Relaxed crystal structures

Mn3Fe13 (Amm2), relaxed in r2SCAN:
{"group": "Amm2", "cell": {"a": 8.085, "b": 8.264, "c": 5.785}, "sites": [["Mn", "2a", 0, 0, 0], ["Mn", "4c", 0.2495, 0, 0.2528], ["Fe", "2a", 0, 0, 0.5118], ["Fe", "2b", 0.5, 0, -0.0139], ["Fe", "2b", 0.5, 0, 0.5055], ["Fe", "4c", 0.2533, 0, 0.7406], ["Fe", "4d", 0, 0.2479, 0.2558], ["Fe", "4e", 0.5, 0.2554, 0.7471], ["Fe", "8f", 0.2494, 0.2489, -0.0017]]}

Mn3Os13 (Amm2), relaxed in r2SCAN:
{"group": "Amm2", "cell": {"a": 7.625, "b": 7.616, "c": 7.651}, "sites": [["Mn", "2a", 0, 0, 0], ["Mn", "4c", 0.2496, 0, 0.246], ["Os", "2a", 0, 0, 0.4975], ["Os", "2b", 0.5, 0, -0.0033], ["Os", "2b", 0.5, 0, 0.5017], ["Os", "4c", 0.2527, 0, 0.7434], ["Os", "4d", 0, 0.252, 0.2507], ["Os", "4e", 0.5, 0.2518, 0.7471], ["Os", "8f", 0.2498, 0.2511, -0.0043]]}

Tc3Fe13 (Amm2), relaxed in r2SCAN:
{"group": "Amm2", "cell": {"a": 8.156, "b": 8.213, "c": 5.821}, "sites": [["Tc", "2a", 0, 0, 0], ["Tc", "4c", 0.2485, 0, 0.2514], ["Fe", "2a", 0, 0, 0.5111], ["Fe", "2b", 0.5, 0, -0.0014], ["Fe", "2b", 0.5, 0, 0.5075], ["Fe", "4c", 0.2537, 0, 0.7487], ["Fe", "4d", 0, 0.2521, 0.2535], ["Fe", "4e", 0.5, 0.2492, 0.7523], ["Fe", "8f", 0.2511, 0.2518, 0.0016]]}

Mn3Ru13 (Amm2), relaxed in r2SCAN:
{"group": "Amm2", "cell": {"a": 7.583, "b": 7.543, "c": 7.582}, "sites": [["Mn", "2a", 0, 0, 0], ["Mn", "4c", 0.2501, 0, 0.2473], ["Ru", "2a", 0, 0, 0.4998], ["Ru", "2b", 0.5, 0, -0.0031], ["Ru", "2b", 0.5, 0, 0.5031], ["Ru", "4c", 0.2524, 0, 0.7449], ["Ru", "4d", 0, 0.2526, 0.2513], ["Ru", "4e", 0.5, 0.25, 0.7485], ["Ru", "8f", 0.2504, 0.2516, -0.0034]]}

Re3Fe13 (Amm2), relaxed in r2SCAN:
{"group": "Amm2", "cell": {"a": 8.188, "b": 8.207, "c": 5.82}, "sites": [["Re", "2a", 0, 0, 0], ["Re", "4c", 0.2505, 0, 0.2565], ["Fe", "2a", 0, 0, 0.5132], ["Fe", "2b", 0.5, 0, 0.0027], ["Fe", "2b", 0.5, 0, 0.5133], ["Fe", "4c", 0.2541, 0, 0.7511], ["Fe", "4d", 0, 0.2505, 0.256], ["Fe", "4e", 0.5, 0.2502, 0.7567], ["Fe", "8f", 0.2508, 0.251, 0.005]]}

Re3Os13 (Amm2), relaxed in r2SCAN:
{"group": "Amm2", "cell": {"a": 7.687, "b": 7.684, "c": 7.684}, "sites": [["Re", "2a", 0, 0, 0], ["Re", "4c", 0.251, 0, 0.2545], ["Os", "2a", 0, 0, 0.5032], ["Os", "2b", 0.5, 0, 0.002], ["Os", "2b", 0.5, 0, 0.5019], ["Os", "4c", 0.2496, 0, 0.7538], ["Os", "4d", 0, 0.2498, 0.2526], ["Os", "4e", 0.5, 0.249, 0.7533], ["Os", "8f", 0.2501, 0.2499, 0.003]]}

ReOs3 (Pm-3m), relaxed in r2SCAN:
{"group": "Pm-3m", "cell": {"a": 3.845}, "sites": [["Re", "1a", 0, 0, 0], ["Os", "3c", 0, 0.5, 0.5]]}

Os (Fm-3m), relaxed in r2SCAN:
{"group": "Fm-3m", "cell": {"a": 3.832}, "sites": [["Os", "4a", 0, 0, 0]]}
